Relaxed crystal structures

Sr2Mg3H10 (C2/m), relaxed in r2SCAN:
{"group": "C2/m", "cell": {"a": 17.514, "b": 5.68, "c": 7.417, "beta": 111.33}, "sites": [["Sr", "4i", 0.116, 0, 0.7211], ["Sr", "4i", 0.2196, 0, 0.3147], ["Mg", "4g", 0, 0.2427, 0], ["Mg", "4i", 0.3251, 0, 0.9803], ["Mg", "4i", 0.4248, 0, 0.5515], ["H", "4e", 0.25, 0.25, 0], ["H", "4h", 0, 0.2695, 0.5], ["H", "4i", 0.0156, 0, 0.1885], ["H", "4i", 0.262, 0, 0.712], ["H", "4i", 0.3645, 0, 0.2573], ["H", "4i", 0.4791, 0, 0.8224], ["H", "8j", 0.1135, 0.2289, 0.0278], ["H", "8j", 0.1533, 0.2561, 0.4826]]}

Rb2MgH4 (Pnma), relaxed in r2SCAN:
{"group": "Pnma", "cell": {"a": 8.144, "b": 6.314, "c": 11.131}, "sites": [["Rb", "4c", 0.6539, 0.25, 0.415], ["Rb", "4c", 0.9906, 0.25, 0.698], ["Mg", "4c", 0.2241, 0.25, 0.4208], ["H", "4c", -0.0008, 0.25, 0.4189], ["H", "4c", 0.3111, 0.25, 0.5746], ["H", "8d", 0.3073, 0.0125, 0.347]]}

MgH(BH4) (P212121), relaxed in r2SCAN:
{"group": "P2_12_12_1", "cell": {"a": 7.86, "b": 5.238, "c": 9.321}, "sites": [["Mg", "4a", -0.0025, 0.3479, 0.1389], ["B", "4a", 0.2451, 0.2284, 0.0014], ["H", "4a", 0.0288, 0.1747, 0.3046], ["H", "4a", 0.2354, 0.427, 0.0699], ["H", "4a", 0.1217, 0.0882, 0.0098], ["H", "4a", 0.2578, 0.2898, 0.8753], ["H", "4a", 0.3655, 0.1094, 0.0499]]}

Mg3H(BH4)5 (Cc), relaxed in r2SCAN:
{"group": "Cc", "cell": {"a": 6.36, "b": 19.39, "c": 10.53, "beta": 110.97}, "sites": [["Mg", "4a", 0, 0.8651, 0], ["Mg", "4a", 0.3776, 0.9148, 0.5836], ["Mg", "4a", 0.8853, 0.837, 0.4237], ["B", "4a", 0.6066, 0.9126, 0.4497], ["B", "4a", 0.6855, 0.8867, 0.7926], ["B", "4a", 0.1597, 0.0205, 0.547], ["B", "4a", 0.6844, 0.7343, 0.4474], ["B", "4a", 0.9763, 0.8394, 0.2191], ["H", "4a", 0.1599, 0.8504, 0.5524], ["H", "4a", 0.4609, 0.8697, 0.4398], ["H", "4a", 0.5606, 0.97, 0.4777], ["H", "4a", 0.7773, 0.8955, 0.5428], ["H", "4a", 0.627, 0.9146, 0.3395], ["H", "4a", 0.6191, 0.9456, 0.7605], ["H", "4a", 0.5852, 0.8419, 0.7132], ["H", "4a", 0.6599, 0.8751, 0.9001], ["H", "4a", 0.8804, 0.8856, 0.7979], ["H", "4a", 0.1429, 0.9819, 0.4525], ["H", "4a", 0.2598, 0.9966, 0.6599], ["H", "4a", 0.2675, 0.0707, 0.5352], ["H", "4a", 0.9698, 0.0329, 0.5429], ["H", "4a", 0.6426, 0.7629, 0.3378], ["H", "4a", 0.8355, 0.7603, 0.5424], ["H", "4a", 0.7437, 0.6759, 0.4343], ["H", "4a", 0.5127, 0.7383, 0.4738], ["H", "4a", 0.9472, 0.8916, 0.2757], ["H", "4a", 0.9898, 0.7862, 0.2831], ["H", "4a", 0.8142, 0.8334, 0.1135], ["H", "4a", 0.1565, 0.8462, 0.2042]]}

Mg3H(BH4)5 (Cc), relaxed in r2SCAN:
{"group": "Cc", "cell": {"a": 6.777, "b": 18.444, "c": 10.422, "beta": 118.79}, "sites": [["Mg", "4a", 0.9735, 0.8773, 0.9828], ["Mg", "4a", 0.5135, 0.9294, 0.6361], ["Mg", "4a", 0.8566, 0.8236, 0.3999], ["B", "4a", 0.6866, 0.909, 0.4927], ["B", "4a", 0.2372, 0.8311, 0.5604], ["B", "4a", 0.2813, 0.0363, 0.5879], ["B", "4a", 0.6347, 0.7187, 0.4005], ["B", "4a", 0.8705, 0.8577, 0.1754], ["H", "4a", 0.728, 0.9122, 0.8214], ["H", "4a", 0.7673, 0.9574, 0.583], ["H", "4a", 0.4827, 0.9044, 0.4368], ["H", "4a", 0.7673, 0.8521, 0.5556], ["H", "4a", 0.7269, 0.924, 0.3944], ["H", "4a", 0.1938, 0.8936, 0.5159], ["H", "4a", 0.4337, 0.8203, 0.6454], ["H", "4a", 0.186, 0.7927, 0.4536], ["H", "4a", 0.1277, 0.8177, 0.6212], ["H", "4a", 0.3491, 0.0024, 0.7021], ["H", "4a", 0.3733, 0.0212, 0.5155], ["H", "4a", 0.3182, 0.1001, 0.6201], ["H", "4a", 0.0824, 0.0205, 0.5136], ["H", "4a", 0.5447, 0.7664, 0.3092], ["H", "4a", 0.8406, 0.7213, 0.4664], ["H", "4a", 0.5849, 0.6606, 0.3374], ["H", "4a", 0.5709, 0.7268, 0.4915], ["H", "4a", 0.7936, 0.8017, 0.1963], ["H", "4a", 0.8975, 0.9061, 0.2613], ["H", "4a", 0.7322, 0.8777, 0.0533], ["H", "4a", 0.0548, 0.8422, 0.189]]}

Mg2H(BH4)3 (Cc), relaxed in r2SCAN:
{"group": "Cc", "cell": {"a": 11.156, "b": 7.554, "c": 12.854, "beta": 130.66}, "sites": [["Mg", "4a", 0.9242, 0.6015, 0.1288], ["Mg", "4a", 0.0653, 0.8877, 0.8885], ["B", "4a", 0.011, 0.7166, 0.0134], ["B", "4a", 0.9261, 0.871, 0.2287], ["B", "4a", 0.0632, 0.3403, 0.2561], ["H", "4a", 0.7312, 0.5088, 0.0296], ["H", "4a", 0.9014, 0.6115, 0.9574], ["H", "4a", 0.0892, 0.7317, 0.137], ["H", "4a", 0.1005, 0.661, -0.002], ["H", "4a", 0.9529, 0.862, 0.963], ["H", "4a", 0.9676, 0.7298, 0.2898], ["H", "4a", 0.8277, 0.8567, 0.1044], ["H", "4a", 0.0421, 0.9408, 0.2557], ["H", "4a", 0.8654, 0.9547, 0.265], ["H", "4a", 0.0278, 0.3407, 0.1445], ["H", "4a", 0.099, 0.4863, 0.3098], ["H", "4a", 0.1799, 0.2482, 0.3343], ["H", "4a", 0.9462, 0.2907, 0.2384]]}

RbMgH3 (P63/mmc), relaxed in r2SCAN:
{"group": "P6_3/mmc", "cell": {"a": 5.886, "c": 14.274}, "sites": [["Rb", "2b", 0, 0, 0.25], ["Rb", "4f", "1/3", "2/3", 0.0954], ["Mg", "2a", 0, 0, 0], ["Mg", "4f", "1/3", "2/3", 0.8458], ["H", "6h", 0.5239, 0.0478, 0.25], ["H", "12k", 0.8339, 0.6678, 0.0799]]}

MgH(BH4) (P61), relaxed in r2SCAN:
{"group": "P6_1", "cell": {"a": 6.915, "c": 12.695}, "sites": [["Mg", "6a", 0.4361, 0.1103, 0], ["B", "6a", 0.3959, 0.7964, 0.1018], ["H", "6a", 0.3238, 0.269, 0.0579], ["H", "6a", 0.5624, 0.9128, 0.0491], ["H", "6a", 0.2775, 0.8771, 0.1183], ["H", "6a", 0.4613, 0.774, 0.1877], ["H", "6a", 0.2844, 0.6229, 0.0532]]}

MgH(BH4) (I-4), relaxed in r2SCAN:
{"group": "I-4", "cell": {"a": 8.881, "c": 7.88}, "sites": [["Mg", "8g", 0.1722, 1.0338, 0.129], ["B", "8g", 0.3606, 0.2223, 0.1642], ["H", "8g", -0.0153, 0.1377, 0.1114], ["H", "8g", 0.2354, 0.2718, 0.1363], ["H", "8g", 0.3902, 0.1091, 0.0831], ["H", "8g", 0.4526, 0.3175, 0.1232], ["H", "8g", 0.3642, 0.1882, 0.315]]}

MgH(BH4) (Pbcm), relaxed in r2SCAN:
{"group": "Pbcm", "cell": {"a": 9.406, "b": 6.002, "c": 5.927}, "sites": [["Mg", "4c", 0.1688, 0.25, 0], ["B", "4d", 0.3108, 0.0149, 0.25], ["H", "4d", 0.0674, 0.3402, 0.25], ["H", "4d", 0.3325, 0.2188, 0.25], ["H", "4d", 0.423, 0.9226, 0.25], ["H", "8e", 0.2409, 0.5426, 0.584]]}
